Relaxed crystal structures

ThSiC2 (I-42d), relaxed in r2SCAN:
{"group": "I-42d", "cell": {"a": 5.713, "c": 6.872}, "sites": [["Si", "4a", 0, 0, 0], ["Th", "4b", 0, 0, 0.5], ["C", "8d", 0.1666, 0.25, 0.125]]}

ThSiC2 (Cmce), relaxed in r2SCAN:
{"group": "Cmce", "cell": {"a": 5.78, "b": 10.898, "c": 7.21}, "sites": [["Th", "8f", 0, 0.3253, 0.0686], ["Si", "8f", 0, 0.0583, 0.1454], ["C", "8f", 0, 0.3875, 0.3933], ["C", "8e", 0.25, 0.1339, 0.25]]}

Ru2HfSi (Fm-3m), relaxed in r2SCANh:
{"group": "Fm-3m", "cell": {"a": 6.132}, "sites": [["Ru", "8c", 0.25, 0.25, 0.25], ["Hf", "4a", 0, 0, 0], ["Si", "4b", 0.5, 0.5, 0.5]]}

La2SiC (Cmcm), relaxed in r2SCAN:
{"group": "Cmcm", "cell": {"a": 4.192, "b": 22.686, "c": 3.987}, "sites": [["La", "4c", 0, 0.081, 0.25], ["La", "4c", 0, 0.3018, 0.25], ["Si", "4c", 0, 0.4701, 0.25], ["C", "4c", 0, 0.1903, 0.25]]}

ThSiC2 (P21/c), relaxed in r2SCAN:
{"group": "P2_1/c", "cell": {"a": 5.602, "b": 7.492, "c": 5.92, "beta": 110.47}, "sites": [["Th", "4e", 0.3338, 0.5852, 0.1852], ["Si", "4e", 0.1007, 0.1434, 0.0851], ["C", "4e", 0.252, 0.5848, 0.5706], ["C", "4e", 0.1894, 0.1777, 0.4154]]}

ThSiC2 (P21/c), relaxed in r2SCAN:
{"group": "P2_1/n", "cell": {"a": 5.675, "b": 9.546, "c": 5.025, "beta": 98.18}, "sites": [["Th", "4e", 0.0449, 0.3453, 0.2477], ["Si", "4e", -0.0082, 1.0042, 0.2513], ["C", "4e", -0.0063, 0.1451, -0.0182], ["C", "4e", 0.7523, 0.0137, 0.4612]]}

ThSiC2 (P21/c), no spin, relaxed in r2SCAN:
{"group": "P2_1/c", "cell": {"a": 5.803, "b": 5.15, "c": 10.238, "beta": 120.19}, "sites": [["Th", "4e", 0.174, 0.2431, 0.1709], ["Si", "4e", 0.4784, 0.7476, 0.4883], ["C", "4e", 0.2214, 0.0298, 0.916], ["C", "4e", 0.4719, 0.5115, 0.1249]]}

ThSiC2 (Pbca), relaxed in r2SCAN:
{"group": "Pbca", "cell": {"a": 5.272, "b": 10.574, "c": 16.153}, "sites": [["Th", "8c", 0.7618, 0.0304, 0.0646], ["Th", "8c", 0.867, 0.2783, 0.1841], ["Si", "8c", 0.2424, 0.0176, 0.1885], ["Si", "8c", 0.3237, 0.269, 0.0633], ["C", "8c", 0.6547, 0.3034, 0.029], ["C", "8c", 0.1641, 0.433, 0.0881], ["C", "8c", 0.3973, 0.9699, 0.2894], ["C", "8c", 0.3237, 0.1885, 0.1678]]}

Ca2PtSi (Cmcm), relaxed in r2SCAN:
{"group": "Cmcm", "cell": {"a": 8.72, "b": 7.122, "c": 5.631}, "sites": [["Ca", "8g", 0.1796, 0.3456, 0.25], ["Pt", "4a", 0, 0, 0], ["Si", "4c", 0, 0.7164, 0.25]]}

ThSiC2 (P212121), relaxed in r2SCAN:
{"group": "P2_12_12_1", "cell": {"a": 5.627, "b": 5.694, "c": 6.995}, "sites": [["Th", "4a", 0.05, 0.2527, 0.6284], ["Si", "4a", 0.0055, 0.2299, 0.1244], ["C", "4a", 0.163, 0.4526, 0.2834], ["C", "4a", 0.2368, 0.0895, 0.9634]]}
